Relaxed surfaces of SnAs2Ge17 (R3m)

Miller indices refer to the conventional cell with roughly a = 4.0 Å, c = 100.3 Å. A slab's termination, or an adsorbate's site, needn't be the most stable one. Unless it was free, the lattice is the bulk crystal's, which may come from another functional.

A (0001) slab (2 As, 17 Ge and 1 Sn atoms), relaxed in r2SCAN+rVV10 with the first 14 atoms held:
20
Lattice="4.0071 0 0 -2.0036 3.4703 0 0 0 45.1758" pbc="T T F"
Ge 0 2.314 11.701
Ge 0 2.314 14.154
Ge 0 0 14.969
Ge 0 0 17.42
Ge 2.004 1.157 18.233
Ge 2.004 1.157 20.683
Ge 0 2.314 21.497
Ge 0 2.314 23.947
Ge 0 0 24.76
Ge 0 0 27.21
Ge 2.004 1.157 28.024
Ge 2.004 1.157 30.475
Ge 0 2.314 31.289
Ge 0 2.314 33.743
Sn 0 0 7.122
As 2.004 1.157 8.477
Ge 2.004 1.157 10.901
Ge 0 0 34.549
Ge 0 0 36.996
As 2.004 1.157 38.043

A (01-18) slab (8 As, 68 Ge and 4 Sn atoms), relaxed in r2SCAN+rVV10 with the first 33 atoms held:
80
Lattice="4.0071 0 0 0 34.4647 0 0 0 27.1554" pbc="T T F"
Ge 0 15.757 11.137
Ge 0 25.028 11.32
Ge 2.004 12.302 11.375
Ge 0 8.848 11.613
Ge 2.004 21.576 11.559
Ge 0 18.117 11.796
Ge 2.004 5.394 11.851
Ge 2.004 14.662 12.033
Ge 0 1.939 12.089
Ge 0 11.208 12.271
Ge 2.004 32.945 12.326
Ge 2.004 7.754 12.509
As 0 29.524 12.573
Ge 0 4.3 12.747
Ge 2.004 0.843 12.985
Ge 0 31.863 13.225
Sn 2.004 27.93 13.33
As 0 25.401 13.826
Ge 2.004 21.735 14.005
Ge 0 18.28 14.243
Ge 2.004 14.825 14.48
Ge 0 11.37 14.718
Ge 2.004 24.096 14.663
Ge 0 20.644 14.901
Ge 2.004 7.916 14.956
Ge 2.004 17.186 15.138
Ge 0 4.462 15.194
Ge 2.004 1.007 15.432
Ge 0 13.73 15.376
Ge 2.004 10.276 15.614
Ge 0 32.013 15.669
Ge 0 6.822 15.852
As 2.004 28.592 15.916
Ge 2.004 24.09 6.989
Ge 2.004 16.978 7.384
As 0 27.685 7.82
Ge 0 23.077 8.05
Ge 0 6.403 8.078
Ge 0 20.658 8.12
Ge 2.004 26.241 8.256
Ge 2.004 9.91 8.43
Ge 0 13.679 8.513
Ge 2.004 19.277 8.46
Ge 0 16.106 8.599
Ge 0 33.944 8.599
As 2.004 30.843 8.799
Ge 2.004 12.328 8.895
Ge 0 8.687 9.113
Ge 2.004 3.159 9.301
Ge 2.004 5.579 9.329
Ge 0 1.766 9.605
Sn 0 29.505 9.817
Ge 2.004 33.054 9.863
Ge 0 22.625 10.575
As 2.004 26.357 10.704
Ge 2.004 19.223 10.922
Ge 2.004 3.395 16.152
Ge 0 34.366 16.312
Sn 0 26.956 16.605
Ge 2.004 30.987 16.663
As 2.004 24.234 17.148
Ge 0 20.763 17.365
Ge 2.004 16.972 17.663
Ge 2.004 19.395 17.687
Ge 0 13.852 17.861
Ge 2.004 10.047 18.137
Ge 2.004 12.473 18.165
Ge 0 6.906 18.331
Ge 0 23.128 18.296
Ge 2.004 3.108 18.68
Ge 2.004 5.527 18.672
Ge 0 34.415 18.794
Ge 0 16.148 18.903
As 0 27.386 19.235
Ge 2.004 30.633 19.158
Ge 2.004 33.047 19.15
Ge 0 9.206 19.367
Sn 2.004 25.646 19.732
Ge 0 2.223 19.879
Ge 0 29.666 20.297

A (0 1 -1 11) slab (8 As, 68 Ge and 4 Sn atoms), relaxed in r2SCAN+rVV10 with the first 40 atoms held:
80
Lattice="4.0071 0 0 2.0036 35.554 0 0 0 25.571" pbc="T T F"
As 2.004 30.991 10.38
Ge 4.007 2.331 10.545
Ge 4.007 34.419 10.456
Ge 2.004 5.793 10.633
Ge 4.007 9.254 10.721
Ge 2.004 12.715 10.809
Ge 4.007 16.177 10.897
Ge 2.004 19.64 10.985
Sn 4.007 29.332 10.984
Ge 4.007 23.102 11.073
As 2.004 26.768 11.239
Ge 2.004 33.258 11.249
Ge 2.004 1.156 11.334
Ge 4.007 4.62 11.422
Ge 2.004 8.081 11.51
Ge 4.007 11.542 11.598
Ge 2.004 15.003 11.686
Ge 4.007 18.466 11.774
Ge 2.004 21.931 11.863
Ge 4.007 25.39 11.95
As 4.007 29.749 13.621
Ge 2.004 33.177 13.696
Ge 2.004 1.089 13.786
Ge 4.007 4.551 13.874
Ge 2.004 8.012 13.961
Ge 4.007 11.473 14.049
Ge 2.004 14.935 14.137
Ge 4.007 18.398 14.226
Sn 2.004 28.09 14.224
Ge 2.004 21.86 14.314
As 4.007 25.526 14.48
Ge 4.007 32.016 14.49
Ge 2.004 35.468 14.574
Ge 2.004 3.378 14.663
Ge 4.007 6.839 14.75
Ge 2.004 10.3 14.838
Ge 4.007 13.761 14.926
Ge 2.004 17.224 15.014
Ge 4.007 20.689 15.104
Ge 2.004 24.148 15.191
As 4.007 32.343 6.721
Ge 2.004 3.597 6.891
Ge 2.004 10.555 7.08
Ge 2.004 17.517 7.259
Ge 2.004 24.492 7.438
Ge 4.007 0.245 7.72
Sn 2.004 30.823 7.659
Ge 4.007 7.191 7.952
Ge 4.007 34.426 7.963
Ge 4.007 2.657 8.06
Ge 2.004 5.793 8.126
Ge 4.007 14.154 8.135
Ge 4.007 9.604 8.235
Ge 2.004 12.755 8.307
Ge 4.007 21.109 8.306
Ge 4.007 16.567 8.412
Ge 2.004 19.721 8.482
As 4.007 28.16 8.468
Ge 4.007 23.538 8.596
Ge 2.004 26.633 8.753
As 2.004 28.499 16.89
Ge 4.007 31.679 16.958
Ge 2.004 3.039 17.146
Ge 2.004 35.466 17.082
Sn 4.007 26.723 17.186
Ge 4.007 6.847 17.261
Ge 2.004 9.983 17.322
Ge 4.007 34.09 17.261
Ge 2.004 5.451 17.422
Ge 4.007 13.789 17.438
Ge 2.004 16.921 17.505
Ge 2.004 12.395 17.605
Ge 4.007 20.736 17.591
As 2.004 24.178 17.629
Ge 2.004 19.342 17.774
Ge 2.004 30.712 18.114
Ge 4.007 2.099 18.306
Ge 4.007 9.041 18.483
Ge 4.007 15.984 18.666
Ge 4.007 23.014 18.714

A (01-15) slab (8 As, 68 Ge and 4 Sn atoms), relaxed in r2SCAN+rVV10 with the first 31 atoms held:
80
Lattice="4.0071 0 0 2.0036 33.6991 0 0 0 27.7961" pbc="T T F"
Ge 4.007 10.55 11.559
Ge 2.004 4.723 11.718
Ge 4.007 24.611 11.66
Ge 2.004 7.137 12.138
Ge 4.007 27.026 12.081
Ge 2.004 21.197 12.239
Ge 4.007 1.304 12.296
Ge 4.007 3.721 12.717
Ge 2.004 23.615 12.661
Ge 4.007 17.782 12.819
As 4.007 31.624 12.882
Ge 4.007 20.197 13.239
Ge 2.004 0.317 13.299
Ge 2.004 14.368 13.398
Ge 2.004 16.782 13.819
Sn 2.004 30.113 13.793
Ge 4.007 10.955 13.978
Ge 4.007 13.368 14.398
As 4.007 27.645 14.537
Ge 2.004 7.541 14.557
Ge 2.004 9.955 14.978
Ge 4.007 4.127 15.136
Ge 2.004 24.016 15.079
Ge 2.004 26.43 15.499
Ge 4.007 6.541 15.557
Ge 2.004 0.709 15.715
Ge 4.007 20.602 15.658
Ge 2.004 3.126 16.136
Ge 4.007 23.019 16.079
Ge 2.004 17.187 16.237
As 2.004 31.029 16.301
Ge 2.004 8.928 7.26
Ge 4.007 15.092 7.415
Ge 4.007 12.706 7.773
Ge 2.004 25.518 7.952
Ge 2.004 11.297 8.148
As 4.007 29.25 8.342
Ge 2.004 1.977 8.491
Ge 4.007 8.156 8.534
Ge 4.007 5.746 8.808
Ge 2.004 27.842 8.929
As 2.004 32.561 8.985
Ge 2.004 18.32 9.082
Ge 4.007 24.602 9.137
Ge 2.004 4.378 9.266
Ge 4.007 22.155 9.32
Ge 4.007 1.178 9.831
Ge 2.004 20.782 9.769
Ge 4.007 15.037 9.955
Sn 4.007 31.309 10.125
Ge 4.007 17.527 10.359
Ge 2.004 11.607 10.605
Ge 2.004 14.03 10.985
Ge 4.007 8.103 11.081
As 2.004 28.283 11.342
Ge 2.004 19.631 16.706
Ge 4.007 13.738 16.814
Ge 2.004 33.478 16.793
Ge 4.007 16.161 17.236
Sn 4.007 29.471 17.153
Ge 2.004 10.347 17.439
Ge 2.004 12.806 17.912
Ge 4.007 9.072 18.004
As 2.004 26.827 17.956
Ge 4.007 6.634 18.083
Ge 4.007 23.394 18.517
Ge 2.004 3.504 18.598
Ge 2.004 22.072 19.003
Ge 4.007 2.173 19.087
Ge 2.004 19.662 19.242
Ge 4.007 25.843 19.214
Ge 2.004 33.457 19.3
Ge 2.004 5.898 19.402
Ge 4.007 16.564 19.702
As 4.007 30.215 19.718
Ge 2.004 15.18 20.076
Ge 2.004 12.792 20.424
Sn 2.004 28.528 20.38
Ge 4.007 18.937 20.525
Ge 4.007 32.601 20.537

A (0 1 -1 11) slab (8 As, 68 Ge and 4 Sn atoms), relaxed in r2SCAN+rVV10 with the first 27 atoms held:
80
Lattice="4.0071 0 0 2.0036 35.554 0 0 0 27.152" pbc="T T F"
Ge 2.004 8.345 11.257
Ge 4.007 11.807 11.345
Ge 2.004 15.268 11.433
Ge 4.007 18.729 11.521
Ge 2.004 22.192 11.609
Ge 4.007 25.657 11.698
Ge 2.004 29.116 11.785
Ge 2.004 1.349 13.531
As 2.004 33.475 13.456
Ge 4.007 4.815 13.621
Ge 2.004 8.277 13.709
Ge 4.007 11.738 13.797
Ge 2.004 15.199 13.884
Ge 4.007 18.661 13.972
Ge 2.004 22.124 14.061
Ge 4.007 25.586 14.149
Sn 4.007 31.816 14.059
Ge 4.007 0.188 14.325
As 2.004 29.252 14.315
Ge 2.004 3.64 14.409
Ge 4.007 7.103 14.498
Ge 2.004 10.565 14.586
Ge 4.007 14.026 14.673
Ge 2.004 17.487 14.761
Ge 4.007 20.95 14.85
Ge 2.004 24.415 14.939
Ge 4.007 27.874 15.026
Ge 4.007 6.802 6.84
Ge 4.007 14.07 6.899
Ge 4.007 21.15 7.091
Ge 4.007 28.292 7.302
Sn 4.007 34.246 7.423
Ge 4.007 3.798 7.621
Ge 2.004 10.617 7.811
Ge 4.007 9.186 7.949
Ge 2.004 5.57 8.029
Ge 2.004 17.724 7.952
Ge 2.004 13.083 8.06
Ge 4.007 16.305 8.113
Ge 2.004 24.79 8.103
Ge 2.004 20.163 8.23
Ge 4.007 23.39 8.301
Ge 2.004 27.23 8.383
As 2.004 31.891 8.372
Ge 4.007 30.353 8.767
Ge 4.007 2.807 10.03
As 4.007 34.905 10.022
Ge 2.004 6.067 10.421
Ge 4.007 9.521 10.467
Ge 2.004 12.965 10.536
Ge 4.007 16.448 10.635
Ge 2.004 19.892 10.712
Ge 4.007 23.373 10.809
Ge 2.004 26.81 10.843
Sn 2.004 33.321 10.759
Ge 2.004 1.683 10.995
Ge 4.007 4.945 11.232
As 4.007 30.548 11.27
As 4.007 32.073 16.735
Ge 4.007 0.134 16.801
Ge 2.004 3.315 16.899
Ge 4.007 7.122 17.01
Ge 2.004 10.232 17.079
Ge 2.004 5.725 17.215
Ge 4.007 13.986 17.166
Ge 2.004 17.624 17.281
Ge 4.007 20.743 17.337
Ge 2.004 12.634 17.445
Ge 2.004 24.578 17.438
As 4.007 28.063 17.44
Ge 4.007 34.401 17.38
Ge 4.007 23.174 17.599
Ge 4.007 16.349 17.806
Ge 4.007 2.309 18.007
Sn 2.004 30.757 18.089
Ge 4.007 9.302 18.264
Ge 2.004 19.812 18.503
Ge 2.004 26.889 18.52
Ge 4.007 33.654 19.727
As 2.004 32.358 20.384
